Relaxed structures from a DFT study of a free-standing (001) film of 6 cation layers cut from polar orthorhombic (Pca21) HfO2; polar axis c, at +1.5% biaxial strain, with 1 × (OH⁻ added on the positive face and H⁺ added on the negative face) per 27 Å² cell

They can include metastable forms, forms that only their symmetry keeps from distorting, and reference structures, such as a clean host or a free molecule. Many lattices were held, and may come from another functional. Learned potentials proposed many of the starting structures, and made any amorphous part.

A film (2 H, 12 Hf and 25 O atoms), relaxed in r2SCAN+rVV10:
39
Lattice="5.0899 0 0 0 5.3031 0 0 0 29.6" pbc="T T F"
H 1.475 2.068 6.986
O 2.189 1.405 7.103
O 0.324 3.359 7.732
O 4.49 0.545 8.201
Hf 3.785 2.364 8.364
Hf 1.197 5.131 8.382
O 2.701 3.901 9.296
O 2.246 1.262 9.596
O 4.613 2.08 10.298
O 0.453 4.644 10.291
Hf 3.73 0.187 10.714
Hf 1.385 2.811 10.786
O 2.792 4.033 11.911
O 2.366 1.379 12.027
O 4.717 0.64 12.618
O 0.461 3.29 12.669
Hf 3.785 2.444 13.226
Hf 1.388 5.111 13.22
O 2.792 3.882 14.436
O 2.375 1.225 14.491
O 4.746 1.952 15.087
O 0.426 4.608 15.092
Hf 3.758 0.153 15.699
Hf 1.418 2.811 15.699
O 2.764 4.061 16.932
O 2.385 1.405 16.99
O 4.737 0.659 17.558
O 0.416 3.319 17.56
Hf 3.837 2.419 18.242
Hf 1.368 5.114 18.175
O 2.756 3.883 19.359
O 2.349 1.205 19.47
O 4.774 1.918 20.122
O 0.325 4.55 20.096
Hf 1.526 2.853 20.643
Hf 3.602 0.06 20.686
O 2.625 4.095 21.836
O 2.512 1.497 21.969
H 2.929 2.08 22.614

A film (2 H, 12 Hf and 25 O atoms), relaxed in r2SCAN+rVV10:
39
Lattice="5.0899 0 0 0 5.3031 0 0 0 29.6" pbc="T T F"
H 1.459 2.07 7.024
O 2.172 1.406 7.144
O 0.305 3.364 7.772
O 4.471 0.548 8.251
Hf 3.767 2.369 8.406
Hf 1.18 5.134 8.424
O 2.683 3.905 9.337
O 2.228 1.267 9.637
O 4.595 2.087 10.342
O 0.438 4.648 10.334
Hf 3.715 0.192 10.754
Hf 1.369 2.815 10.83
O 2.778 4.037 11.952
O 2.352 1.382 12.067
O 4.704 0.645 12.658
O 0.448 3.294 12.715
Hf 3.77 2.447 13.267
Hf 1.375 5.116 13.263
O 2.364 1.23 14.529
O 2.781 3.887 14.48
O 4.732 1.955 15.129
O 0.415 4.614 15.137
Hf 3.744 0.158 15.743
Hf 1.403 2.815 15.739
O 2.373 1.406 17.02
O 2.758 4.059 16.98
O 4.723 0.665 17.611
O 0.405 3.322 17.598
Hf 1.353 5.112 18.222
Hf 3.813 2.432 18.275
O 2.749 3.885 19.411
O 2.349 1.23 19.487
O 0.322 4.547 20.13
O 4.749 1.928 20.196
Hf 3.595 0.085 20.693
Hf 1.521 2.869 20.728
O 2.577 4.158 21.876
O 2.425 1.444 22.028
H 2.008 0.768 22.576

A film (2 H, 12 Hf and 25 O atoms), relaxed in r2SCAN+rVV10:
39
Lattice="5.0899 0 0 0 5.3031 0 0 0 29.4" pbc="T T F"
O 2.052 1.364 6.988
H 0.825 2.627 7.069
O 0.181 3.316 7.387
O 4.423 0.485 8.082
Hf 3.518 2.232 8.093
Hf 1.183 5.197 8.158
O 2.576 3.838 9.008
O 2.179 1.224 9.437
O 4.543 2.082 10.098
O 0.419 4.629 10.104
Hf 3.732 0.191 10.529
Hf 1.295 2.811 10.608
O 2.749 4.034 11.693
O 2.319 1.383 11.839
O 4.678 0.645 12.42
O 0.417 3.295 12.486
Hf 3.73 2.451 13.021
Hf 1.359 5.12 13.017
O 2.751 3.893 14.227
O 2.333 1.235 14.292
O 4.698 1.963 14.887
O 0.389 4.621 14.895
Hf 3.718 0.163 15.498
Hf 1.371 2.821 15.495
O 2.722 4.067 16.724
O 2.339 1.413 16.786
O 4.69 0.665 17.356
O 0.374 3.325 17.356
Hf 3.792 2.428 18.035
Hf 1.325 5.122 17.968
O 2.712 3.891 19.151
O 2.304 1.212 19.263
O 4.728 1.927 19.917
O 0.282 4.558 19.889
Hf 1.482 2.86 20.435
Hf 3.559 0.067 20.477
O 2.583 4.101 21.627
O 2.465 1.502 21.76
H 2.88 2.079 22.412
